Relaxed structures: Sr2CaPt7Al2

The amount of Pb in Sr2CaPt7Al2 was varied, by putting it in place of one Al atom in cells of 48 and 24 atoms. In each cell the atoms and the lattice relaxed.

Pb substituting for Al in Sr2CaPt7Al2 (R-3m), 12.5% Pb, relaxed in r2SCAN:
{"group": "R3m", "cell": {"a": 11.216, "c": 25.38}, "sites": [["Al", "3a", 0, 0, 0.6667], ["Al", "9b", 0.1667, 0.3333, 0.0005], ["Al", "9b", 0.1677, 0.3354, 0.6659], ["Ca", "3a", 0, 0, 0.9994], ["Ca", "9b", 0.1712, 0.3424, 0.334], ["Pb", "3a", 0, 0, 0.3333], ["Pt", "3a", 0, 0, 0.5024], ["Pt", "9b", 0.0016, 0.5008, 0.4985], ["Pt", "9b", 0.0831, 0.1663, 0.5918], ["Pt", "9b", 0.0836, 0.1673, 0.7414], ["Pt", "9b", 0.1741, 0.087, 0.4158], ["Pt", "9b", 0.1751, 0.0876, 0.2525], ["Pt", "18c", 0.0002, 0.2481, 0.9245], ["Pt", "18c", 0.0844, 0.4161, 0.7413], ["Sr", "3a", 0, 0, 0.139], ["Sr", "3a", 0, 0, 0.859], ["Sr", "9b", 0.1669, 0.3338, 0.1938], ["Sr", "9b", 0.1672, 0.3343, 0.4741]]}

Pb substituting for Al in Sr2CaPt7Al2 (R-3m), 12.5% Pb, relaxed in PBEsol:
{"group": "R3m", "cell": {"a": 11.129, "c": 25.256}, "sites": [["Al", "3a", 0, 0, 0.6664], ["Al", "9b", 0.1669, 0.3337, 0.0002], ["Al", "9b", 0.1677, 0.3353, 0.6662], ["Ca", "3a", 0, 0, 0.9995], ["Ca", "9b", 0.1711, 0.3422, 0.334], ["Pb", "3a", 0, 0, 0.3336], ["Pt", "3a", 0, 0, 0.5024], ["Pt", "9b", 0.0023, 0.5011, 0.4986], ["Pt", "9b", 0.0833, 0.1667, 0.591], ["Pt", "9b", 0.0835, 0.1669, 0.7422], ["Pt", "9b", 0.1737, 0.0869, 0.2518], ["Pt", "9b", 0.1738, 0.0869, 0.4164], ["Pt", "18c", 0, 0.2483, 0.9236], ["Pt", "18c", 0.0843, 0.4164, 0.7422], ["Sr", "3a", 0, 0, 0.139], ["Sr", "3a", 0, 0, 0.8591], ["Sr", "9b", 0.1668, 0.3337, 0.1937], ["Sr", "9b", 0.1672, 0.3344, 0.4742]]}

Pb substituting for Al in Sr2CaPt7Al2 (R-3m), 25% Pb, relaxed in r2SCAN:
24
Lattice="2.811 4.8688 0 -2.811 4.8688 0 0 3.2459 17.0495" pbc="T T T"
Ca 0 0 0.005
Al 0 6.492 0.003
Pt 0 4.864 1.891
Pt -1.41 7.306 1.891
Pt 1.41 7.306 1.891
Sr 0 9.738 3.529
Pt 0 3.246 4.155
Sr 0 6.492 4.876
Pt 0 1.682 6.428
Pt -1.355 4.028 6.428
Pt 1.355 4.028 6.428
Al 0 3.246 8.548
Pb 0 9.738 8.494
Ca 0 6.492 8.584
Pt -1.44 8.907 10.614
Pt 1.44 8.907 10.614
Pt 0 11.4 10.614
Sr 0 6.492 12.193
Pt 0 9.738 12.864
Sr 0 3.246 13.533
Pt -1.414 5.675 15.151
Pt 1.414 5.675 15.151
Pt 0 8.125 15.151
Al 0 6.492 17.033

Pb substituting for Al in Sr2CaPt7Al2 (R-3m), 25% Pb, relaxed in PBEsol:
24
Lattice="2.7887 4.8301 0 -2.7887 4.8301 0 0 3.2201 16.9688" pbc="T T T"
Ca 0 9.66 0.006
Pt 0 4.829 1.903
Pt -1.396 7.246 1.903
Pt 1.396 7.246 1.903
Sr 0 9.66 3.513
Pt 0 3.22 4.138
Sr 0 6.44 4.852
Pt 0 1.66 6.382
Pt -1.351 4 6.382
Pt 1.351 4 6.382
Al 0 3.22 8.494
Ca 0 6.44 8.549
Pb 0 9.66 8.462
Pt -1.429 8.835 10.581
Pt 1.429 8.835 10.581
Pt 0 11.31 10.581
Sr 0 6.44 12.135
Pt 0 9.66 12.8
Sr 0 3.22 13.469
Pt -1.399 5.632 15.056
Pt 1.399 5.632 15.056
Pt 0 8.056 15.056
Al 0 6.44 16.96
Al 0 9.66 16.964
